Relaxed point defects in Hg3Te8Na16 (I4/mmm)

Each is one defect in a periodic cell, named by the atoms that it adds and removes. Nearby atoms may have rearranged, and its site needn't be the most stable one. Unless it was free, the lattice is the bulk crystal's, which may come from another functional.

One Te vacancy (Hg9Na48Te23), relaxed in r2SCAN+rVV10:
80
Lattice="-10.4321 0 0 0 10.4321 0 15.6481 -15.6481 -22.159" pbc="T T T"
Na 5.217 -13.037 -20.258
Na 10.455 -13.015 -20.309
Na 7.849 -10.41 -20.309
Na 13.044 -10.416 -20.33
Na 5.204 -7.823 -20.333
Na 10.449 -7.82 -20.33
Na 7.827 -5.215 -20.258
Na 13.041 -5.228 -20.333
Te 5.219 -10.42 -18.471
Te 10.434 -10.43 -18.517
Te 10.445 -5.213 -18.471
Te 5.213 -5.219 -18.423
Na 2.62 -10.427 -16.647
Na 7.817 -10.43 -16.646
Na 5.218 -7.803 -16.625
Na 10.437 -7.812 -16.647
Na 2.63 -5.214 -16.625
Na 7.808 -5.213 -16.617
Na 5.219 -2.625 -16.617
Na 10.435 -2.615 -16.646
Hg 5.218 -10.427 -14.774
Hg 10.436 -10.429 -14.78
Te 2.641 -7.792 -14.772
Te 7.797 -7.793 -14.774
Hg 0.005 -5.215 -14.774
Te 2.639 -2.635 -14.774
Te 7.798 -2.634 -14.775
Na 0.003 -7.812 -12.903
Na 5.219 -7.801 -12.927
Na 2.632 -5.213 -12.927
Na 7.808 -5.214 -12.928
Na 0.003 -2.613 -12.904
Na 5.219 -2.624 -12.928
Na 2.62 0.003 -12.903
Na 7.819 0.003 -12.904
Te 0.003 -5.213 -11.079
Te 5.22 -5.212 -11.116
Te 5.22 0.003 -11.079
Te 0.004 0.004 -11.042
Na -2.596 -5.213 -9.254
Na 2.603 -5.213 -9.254
Na 5.219 -2.596 -9.254
Na 5.219 2.603 -9.254
Na 0.003 -2.585 -9.23
Na -2.584 0.003 -9.23
Na 2.592 0.002 -9.229
Na 0.003 2.592 -9.229
Hg 0.002 -5.211 -7.383
Te -2.576 -2.576 -7.386
Te 2.581 -2.577 -7.383
Hg -5.211 0.001 -7.383
Te -2.577 2.581 -7.383
Te 2.582 2.582 -7.382
Hg -5.213 5.219 -7.377
Na -5.211 -2.596 -5.51
Na 0.002 -2.586 -5.532
Na -2.586 0.002 -5.532
Na 2.592 0.003 -5.541
Na -5.213 2.601 -5.511
Na 0.003 2.591 -5.541
Na -2.596 5.221 -5.51
Na 2.601 5.219 -5.511
Te -5.204 0.003 -3.686
Te -0.003 -0.003 -3.734
Te 0.003 5.228 -3.686
Te -5.214 5.218 -3.64
Na -7.821 0.001 -1.9
Na 0.001 2.611 -1.9
Na -2.607 -0.012 -1.825
Na -5.194 2.633 -1.848
Na -7.799 5.238 -1.848
Na -2.604 5.232 -1.827
Na -5.2 7.828 -1.827
Na -0.012 7.825 -1.825
Hg -5.374 0.141 0.001
Hg -10.281 0.151 0.001
Te -2.607 2.644 0.001
Hg -10.291 5.058 0.001
Te -7.788 7.825 0.001
Te -2.636 7.796 0.001
